Relaxed structures: P4/mmm FePt(101) on C2/m NbAs2(001)

5 cells of FePt(101) on 4 of NbAs2(001), with [12-1] along [1-30]; the film is strained by +4.7% and −3.0% in the plane and −0.9% along its normal. The learned potential PET-MAD placed the film on the substrate, for up to three pairs of terminations. DFT then relaxed up to 6 Å on each side of the interface, with the rest of the substrate held and the rest of the film rigid, and the same atoms of each slab alone.

The interface (32 As, 30 Fe, 16 Nb and 30 Pt atoms), relaxed in r2SCAN+rVV10:
108
Lattice="5.1067 4.6809 0 -8.5113 4.6809 0 0 0 38.4" pbc="T T F"
As -6.808 5.404 6.887
As -3.403 5.404 6.887
As 0.001 5.404 6.887
As 3.406 5.404 6.887
As -3.403 2.425 7.344
As 0.001 2.425 7.344
As -5.106 7.106 7.344
As -1.701 7.106 7.344
Nb -1.704 1.637 9.368
Nb 1.701 1.637 9.368
Nb -3.406 6.318 9.368
Nb -0.001 6.318 9.368
As -5.105 4.31 9.88
As -1.7 4.31 9.88
As 1.704 4.31 9.88
As -3.402 8.991 9.88
As -3.407 2.135 11.439
As -0.003 2.135 11.439
As -5.11 6.815 11.439
As -1.705 6.815 11.439
Nb -6.809 4.796 11.997
Nb -3.405 4.796 11.997
Nb 0 4.796 11.997
Nb 3.405 4.796 11.997
As -5.107 3.963 13.869
As -1.702 3.963 13.869
As 1.702 3.963 13.869
As -3.405 8.644 13.869
As -1.708 1.504 14.268
As -6.809 6.184 14.271
As -3.398 6.187 14.275
As -0.004 6.187 14.266
Nb -0.003 0.719 16.157
Nb -5.106 5.403 16.157
Nb -1.694 5.389 16.173
Nb 1.694 5.396 16.158
As 0.006 3.323 16.416
As 3.402 3.332 16.435
As -3.391 3.324 16.46
As -1.722 8.015 16.484
Nb -5.1 3.238 18.411
Nb -1.633 3.22 18.449
Nb 1.69 3.227 18.427
Nb -3.47 7.916 18.468
As -3.357 5.238 18.572
As 0.009 5.238 18.616
As -6.826 5.268 18.588
As 3.343 5.253 18.621
Pt 0.247 1.99 20.576
Pt -5.518 6.631 20.603
Pt -2.466 1.93 20.746
Pt -2.791 6.556 20.742
Fe -6.709 4.169 20.791
Fe -3.941 4.184 20.829
Fe 4.147 4.231 20.849
Pt -0.077 6.588 20.775
Fe -1.249 4.262 20.884
Fe 1.432 4.288 20.863
Fe 1.663 2.671 22.829
Fe -3.795 2.675 22.893
Fe -1.047 2.66 22.87
Pt -8.05 5.044 22.901
Pt -5.338 5.032 22.907
Fe -4.149 7.355 22.859
Fe -1.428 7.362 22.877
Pt -2.615 5.018 23.002
Pt 0.116 5.018 23.025
Pt 2.847 5.019 22.987
Fe -0.876 1.002 25.115
Pt -5.152 3.343 25.089
Pt -2.422 3.322 25.107
Pt 0.309 3.319 25.106
Pt 3.029 3.33 25.099
Fe -6.686 5.693 25.093
Fe -3.992 5.696 25.118
Fe -1.259 5.684 25.148
Fe 1.492 5.681 25.142
Pt -2.764 8.028 25.083
Pt -2.251 1.705 27.291
Pt 0.473 1.705 27.291
Fe -6.506 4.045 27.291
Fe -3.783 4.045 27.291
Fe -1.059 4.045 27.291
Fe 1.665 4.045 27.291
Fe 4.388 4.045 27.291
Pt -5.315 6.386 27.291
Pt -2.591 6.386 27.291
Pt 0.133 6.386 27.291
Fe -3.663 2.403 29.468
Fe -0.939 2.403 29.468
Fe 1.784 2.403 29.468
Pt -7.919 4.743 29.468
Pt -5.195 4.743 29.468
Pt -2.471 4.743 29.468
Pt 0.252 4.743 29.468
Pt 2.976 4.743 29.468
Fe -4.003 7.084 29.468
Fe -1.28 7.084 29.468
Fe -0.82 0.76 31.645
Pt -5.076 3.101 31.645
Pt -2.352 3.101 31.645
Pt 0.372 3.101 31.645
Pt 3.095 3.101 31.645
Fe -6.608 5.441 31.645
Fe -3.884 5.441 31.645
Fe -1.16 5.441 31.645
Fe 1.563 5.441 31.645
Pt -2.692 7.782 31.645

The strained slab of P4/mmm FePt(101) alone (30 Fe and 30 Pt atoms), relaxed in r2SCAN+rVV10:
60
Lattice="5.1067 4.6809 0 -8.5113 4.6809 0 0 0 24" pbc="T T F"
Fe -6.831 4.281 6.52
Fe -4.108 4.281 6.52
Fe -1.384 4.281 6.52
Fe 1.339 4.281 6.52
Fe 4.063 4.281 6.52
Pt -2.604 1.983 6.614
Pt 0.119 1.983 6.614
Pt -5.669 6.664 6.614
Pt -2.945 6.664 6.614
Pt -0.221 6.664 6.614
Pt -8.195 4.793 8.686
Pt -5.471 4.793 8.686
Pt -2.748 4.793 8.686
Pt -0.024 4.793 8.686
Pt 2.699 4.793 8.686
Fe -3.962 2.454 8.784
Fe -1.239 2.454 8.784
Fe 1.485 2.454 8.784
Fe -4.303 7.135 8.784
Fe -1.579 7.135 8.784
Fe -1.049 0.931 10.877
Pt -5.303 3.275 10.929
Pt -2.579 3.275 10.929
Pt 0.144 3.275 10.929
Pt 2.868 3.275 10.929
Fe -6.837 5.612 10.877
Fe -4.113 5.612 10.877
Fe -1.39 5.612 10.877
Fe 1.334 5.612 10.877
Pt -2.92 7.956 10.929
Pt -2.416 1.655 13.088
Pt 0.308 1.655 13.088
Fe -6.672 3.996 13.088
Fe -3.948 3.996 13.088
Fe -1.224 3.996 13.088
Fe 1.499 3.996 13.088
Fe 4.223 3.996 13.088
Pt -5.48 6.336 13.088
Pt -2.756 6.336 13.088
Pt -0.033 6.336 13.088
Fe -3.829 2.353 15.265
Fe -1.105 2.353 15.265
Fe 1.619 2.353 15.265
Pt -8.084 4.694 15.265
Pt -5.361 4.694 15.265
Pt -2.637 4.694 15.265
Pt 0.087 4.694 15.265
Pt 2.81 4.693 15.265
Fe -4.169 7.034 15.265
Fe -1.445 7.034 15.265
Fe -0.985 0.711 17.442
Pt -5.241 3.051 17.442
Pt -2.518 3.051 17.442
Pt 0.206 3.051 17.442
Pt 2.93 3.051 17.442
Fe -6.773 5.391 17.442
Fe -4.05 5.391 17.442
Fe -1.326 5.391 17.442
Fe 1.398 5.391 17.442
Pt -2.858 7.732 17.442

The interface (32 As, 30 Fe, 16 Nb and 30 Pt atoms), relaxed in r2SCAN+rVV10:
108
Lattice="5.1067 4.6809 0 -8.5113 4.6809 0 0 0 38.4" pbc="T T F"
As -3.404 3.138 6.553
As 0.001 3.138 6.553
As 3.405 3.138 6.553
As -1.702 7.819 6.553
Nb -1.701 1.639 7.944
Nb 1.703 1.639 7.944
Nb -3.403 6.32 7.944
Nb 0.001 6.32 7.944
As -5.103 4.295 8.498
As -1.699 4.295 8.498
As 1.706 4.295 8.498
As -3.401 8.976 8.498
As -3.404 2.13 10.042
As 0 2.13 10.042
As -5.107 6.811 10.042
As -1.702 6.811 10.042
Nb -6.808 4.801 10.635
Nb -3.404 4.801 10.635
Nb 0.001 4.801 10.635
Nb 3.405 4.801 10.635
As -5.107 3.963 12.499
As -1.702 3.963 12.499
As 1.702 3.963 12.499
As -3.405 8.644 12.499
As -1.702 1.551 12.887
As -6.809 6.232 12.887
As -3.405 6.232 12.887
As 0 6.232 12.887
Nb -5.103 5.407 14.748
Nb -0.012 0.717 14.759
Nb -1.696 5.399 14.763
Nb 1.693 5.395 14.77
As -3.397 3.393 15.389
As -0.001 3.392 15.393
As 3.392 3.394 15.392
As -1.712 8.075 15.386
As -1.726 1.31 16.805
As -6.817 5.996 16.77
As -3.388 6.002 16.79
As -0.002 5.995 16.816
Nb -5.113 4.01 17.398
Nb -1.696 3.968 17.45
Nb -3.421 8.662 17.445
Nb 1.697 3.938 17.482
As 0.012 2.597 18.924
As -5.12 7.314 18.946
As -3.442 2.834 18.983
As -1.696 7.551 19.031
Pt -5.234 4.098 20.71
Fe 1.749 1.76 20.809
Pt 2.929 4.129 20.849
Pt -2.867 8.825 20.816
Fe -1 1.727 20.933
Pt -2.517 4.119 20.866
Pt 0.198 4.121 20.853
Fe -3.979 6.402 20.887
Fe -1.261 6.355 21.008
Fe 1.444 6.354 21.008
Pt 0.39 1.049 23.036
Fe -3.915 3.406 23.026
Fe 1.562 3.401 23.042
Pt -5.407 5.721 22.99
Fe -4.221 8.088 23.044
Fe -1.499 8.089 23.015
Fe -1.169 3.401 23.054
Pt -2.681 5.714 23.08
Pt 0.056 5.688 23.11
Pt 2.78 5.697 23.097
Pt -2.544 2.633 25.235
Pt 0.185 2.622 25.231
Fe -6.772 4.947 25.193
Fe 4.144 4.944 25.223
Fe -4.086 4.956 25.206
Fe -1.348 4.956 25.235
Fe 1.407 4.95 25.246
Pt -5.603 7.293 25.215
Pt -2.881 7.31 25.231
Pt -0.16 7.312 25.235
Fe -1.181 1.908 27.407
Fe 1.542 1.908 27.407
Pt -5.437 4.249 27.407
Pt -2.713 4.249 27.407
Pt 0.01 4.249 27.407
Pt 2.734 4.249 27.407
Fe -4.246 6.589 27.407
Fe -1.522 6.589 27.407
Fe 1.202 6.589 27.407
Pt -3.054 8.93 27.407
Pt 0.231 1.21 29.584
Fe -4.024 3.551 29.584
Fe -1.301 3.551 29.584
Fe 1.423 3.551 29.584
Pt -5.556 5.891 29.584
Pt -2.833 5.891 29.584
Pt -0.109 5.891 29.584
Pt 2.614 5.891 29.584
Fe -4.365 8.232 29.584
Fe -1.641 8.232 29.584
Pt -2.612 2.853 31.761
Pt 0.112 2.853 31.761
Pt 2.835 2.853 31.761
Fe -6.868 5.193 31.761
Fe -4.144 5.193 31.761
Fe -1.42 5.193 31.761
Fe 1.303 5.193 31.761
Fe 4.027 5.193 31.761
Pt -2.952 7.534 31.761
Pt -0.229 7.534 31.761

The interface (32 As, 30 Fe, 16 Nb and 30 Pt atoms), relaxed in r2SCAN+rVV10:
108
Lattice="5.1067 4.6809 0 -8.5113 4.6809 0 0 0 38.4" pbc="T T F"
As -1.712 1.172 7.053
As -6.819 5.853 7.053
As -3.414 5.853 7.053
As -0.01 5.853 7.053
Nb -3.405 3.282 7.392
Nb 0 3.282 7.392
Nb 3.404 3.282 7.392
Nb -1.703 7.963 7.392
As -5.107 3.015 9.274
As -1.703 3.015 9.274
As 1.702 3.015 9.274
As -3.405 7.696 9.274
Nb -0.001 0.925 9.435
Nb -5.108 5.606 9.435
Nb -1.703 5.606 9.435
Nb 1.701 5.606 9.435
As -6.81 4.829 11.368
As -3.406 4.829 11.368
As -0.001 4.829 11.368
As 3.403 4.829 11.368
As -3.405 2.384 11.772
As 0 2.383 11.772
As -5.107 7.064 11.772
As -1.702 7.064 11.772
Nb -1.702 1.55 13.645
Nb -6.809 6.231 13.645
Nb -3.405 6.231 13.645
Nb 0 6.231 13.645
As -1.686 4.229 14.245
As -5.119 4.227 14.253
As 1.716 4.226 14.276
As -3.42 8.911 14.273
As -3.384 2.156 15.666
As -0.011 2.159 15.669
As -5.117 6.828 15.707
As -1.697 6.837 15.682
Nb -6.837 4.818 16.343
Nb -3.395 4.817 16.283
Nb 0.024 4.851 16.326
Nb 3.41 4.811 16.392
As -5.112 3.986 18.088
As -1.669 3.97 18.054
As 1.654 3.934 18.217
As -3.382 8.528 18.246
As 1.428 1.543 18.549
As -1.67 1.604 18.553
As 0.232 6.291 18.588
As -3.357 5.986 18.651
Pt -1.935 4.762 20.438
Pt -4.706 4.782 20.461
Fe -3.172 2.41 20.599
Fe -0.417 2.415 20.639
Pt 0.811 4.716 20.552
Pt -7.435 4.758 20.564
Fe 2.328 2.422 20.703
Pt 3.488 4.809 20.664
Fe -0.781 7.105 20.68
Fe -3.539 7.142 20.76
Pt -4.497 3.242 22.746
Pt -1.777 3.234 22.733
Fe -6.019 5.539 22.732
Fe -3.272 5.543 22.704
Fe -0.555 5.544 22.714
Fe -0.233 0.861 22.795
Pt 0.943 3.213 22.795
Fe 2.13 5.551 22.785
Pt -4.846 7.906 22.829
Pt -2.111 7.91 22.799
Fe -5.841 3.989 24.937
Fe -3.122 3.99 24.923
Fe -0.419 4.003 24.927
Fe 2.304 4.005 24.948
Pt -1.918 6.308 24.947
Pt 0.797 6.333 24.948
Pt 1.15 1.634 24.962
Pt -1.583 1.661 24.953
Pt -4.635 6.295 24.951
Fe -3.469 8.674 24.951
Fe -2.943 2.344 27.128
Fe -0.219 2.344 27.128
Fe 2.505 2.344 27.128
Pt -7.198 4.685 27.128
Pt -4.475 4.685 27.128
Pt -1.751 4.685 27.128
Pt 0.973 4.685 27.128
Pt 3.696 4.685 27.128
Fe -3.283 7.025 27.128
Fe -0.559 7.025 27.128
Fe -0.1 0.702 29.304
Pt -4.355 3.042 29.304
Pt -1.631 3.042 29.304
Pt 1.092 3.042 29.304
Fe -5.887 5.383 29.304
Fe -3.164 5.383 29.304
Fe -0.44 5.383 29.304
Fe 2.284 5.383 29.304
Pt -4.696 7.723 29.304
Pt -1.972 7.723 29.304
Pt -1.512 1.399 31.481
Pt 1.212 1.399 31.481
Fe -5.768 3.74 31.481
Fe -3.044 3.74 31.481
Fe -0.32 3.74 31.481
Fe 2.403 3.74 31.481
Pt -4.576 6.08 31.481
Pt -1.852 6.08 31.481
Pt 0.871 6.08 31.481
Fe -3.385 8.421 31.481
